Relaxed structures from a DFT study of B at the Σ3 (110) twist grain boundary in bcc Mo

They can include metastable forms and reference structures, such as a clean host or a free molecule. Learned potentials proposed many of the starting structures, and made any amorphous part.

A bicrystal and its third vector (BMo156), relaxed in r2SCAN:
157
Lattice="7.7178 5.4573 0.0027 -7.7178 5.4573 -0.0017 -1.2858 -1.0272 29.1798" pbc="T T T"
Mo -3.864 4.096 0.009
Mo 3.853 4.096 0.013
Mo -3.864 6.824 0.011
Mo 3.852 6.826 0.012
Mo -1.283 2.27 0.07
Mo 1.271 3.148 0.081
Mo -1.283 4.997 0.073
Mo 6.433 4.998 0.074
Mo -6.447 5.875 0.078
Mo 1.272 5.875 0.08
Mo -1.284 7.726 0.072
Mo 1.27 8.605 0.081
Mo -0.009 1.346 2.285
Mo 2.565 2.26 2.274
Mo -2.582 3.167 2.272
Mo -0.009 4.075 2.285
Mo -5.153 4.989 2.273
Mo 2.566 4.989 2.276
Mo -2.582 5.895 2.272
Mo 5.136 5.895 2.273
Mo -0.009 6.802 2.286
Mo 2.565 7.717 2.274
Mo -2.581 8.623 2.272
Mo -0.008 9.532 2.284
Mo -1.3 2.259 4.498
Mo 1.276 3.164 4.5
Mo -3.871 4.076 4.493
Mo 3.846 4.077 4.495
Mo -1.301 4.988 4.499
Mo 6.417 4.989 4.501
Mo -6.443 5.892 4.498
Mo 1.274 5.893 4.499
Mo -3.871 6.805 4.494
Mo 3.848 6.804 4.498
Mo -1.302 7.717 4.499
Mo 1.275 8.62 4.501
Mo -0.015 1.346 6.731
Mo 2.559 2.257 6.73
Mo -2.591 3.164 6.729
Mo -0.016 4.076 6.73
Mo -5.158 4.984 6.728
Mo 2.561 4.986 6.731
Mo -2.593 5.895 6.728
Mo 5.126 5.892 6.729
Mo -0.016 6.803 6.732
Mo 2.561 7.714 6.729
Mo -2.59 8.623 6.729
Mo -0.016 9.531 6.73
Mo -1.309 2.259 8.953
Mo 1.271 3.166 8.956
Mo -3.876 4.076 8.96
Mo 3.838 4.073 8.966
Mo -1.308 4.987 8.962
Mo 6.409 4.983 8.961
Mo -6.451 5.889 8.955
Mo 1.272 5.896 8.957
Mo -3.875 6.804 8.964
Mo 3.845 6.807 8.964
Mo -1.311 7.71 8.957
Mo 1.269 8.616 8.959
Mo -0.026 1.351 11.164
Mo 2.544 2.256 11.179
Mo -2.594 3.163 11.197
Mo -0.037 4.095 11.152
Mo -5.152 4.97 11.177
Mo 2.562 4.994 11.189
Mo -2.6 5.898 11.196
Mo 5.124 5.89 11.188
Mo -0.021 6.806 11.182
Mo 2.56 7.712 11.19
Mo -2.6 8.615 11.195
Mo -0.034 9.514 11.157
Mo 1.223 3.208 13.316
Mo -6.526 5.726 13.298
Mo -1.296 2.267 13.393
Mo -1.297 5.013 13.401
Mo 6.41 4.972 13.403
Mo 1.273 5.897 13.404
Mo -1.284 7.726 13.405
Mo 1.272 8.553 13.405
Mo -3.874 4.074 13.471
Mo 3.861 4.11 13.47
Mo -3.891 6.838 13.476
Mo 3.861 6.796 13.473
B 1.935 1.731 14.599
Mo 0.045 1.372 15.723
Mo 0.009 4.103 15.728
Mo 0.01 6.789 15.727
Mo 0.026 9.522 15.725
Mo -2.561 2.253 15.787
Mo -5.118 3.088 15.796
Mo -2.538 4.954 15.792
Mo 5.169 4.995 15.795
Mo 2.596 5.891 15.794
Mo -2.55 7.708 15.798
Mo 2.65 3.2 15.883
Mo -5.041 5.72 15.893
Mo -1.248 0.427 17.999
Mo 1.325 2.242 18.02
Mo -1.249 3.144 18.001
Mo -3.816 4.043 18.037
Mo 3.906 4.085 18.046
Mo -6.414 4.958 18.017
Mo 1.307 4.98 18.01
Mo -1.256 5.875 18.01
Mo -3.822 6.796 18.031
Mo 3.89 6.792 18.017
Mo 1.308 7.699 18.009
Mo -1.255 8.607 17.999
Mo 0.023 1.333 20.231
Mo -2.538 2.24 20.237
Mo -5.118 3.147 20.235
Mo 2.597 3.153 20.241
Mo 0.028 4.058 20.229
Mo -2.54 4.97 20.235
Mo 5.177 4.973 20.234
Mo -5.116 5.876 20.238
Mo 2.596 5.883 20.24
Mo 0.022 6.793 20.231
Mo -2.54 7.703 20.239
Mo 0.023 9.52 20.234
Mo -1.26 0.424 22.475
Mo -3.834 1.335 22.467
Mo 1.306 2.239 22.469
Mo -1.262 3.152 22.473
Mo -3.835 4.062 22.469
Mo 3.883 4.065 22.471
Mo -6.413 4.966 22.467
Mo 1.305 4.969 22.469
Mo -1.261 5.877 22.475
Mo -3.835 6.792 22.468
Mo 1.304 7.696 22.471
Mo -1.263 8.608 22.472
Mo 0.017 1.333 24.696
Mo -2.553 2.238 24.693
Mo -5.129 3.151 24.681
Mo 2.588 3.152 24.685
Mo -7.7 4.062 24.693
Mo 0.017 4.06 24.696
Mo -2.553 4.967 24.693
Mo 5.164 4.966 24.695
Mo -5.129 5.881 24.683
Mo 2.589 5.881 24.687
Mo 0.016 6.79 24.694
Mo -2.553 7.695 24.694
Mo -3.855 1.346 26.886
Mo 1.305 2.23 26.899
Mo -3.856 4.077 26.887
Mo 3.863 4.076 26.89
Mo -6.413 4.96 26.895
Mo 1.304 4.961 26.897
Mo -3.856 6.804 26.887
Mo 1.304 7.69 26.899
Mo -1.275 0.399 26.954
Mo -1.276 3.129 26.954
Mo -1.276 5.857 26.955
Mo -1.277 8.585 26.955
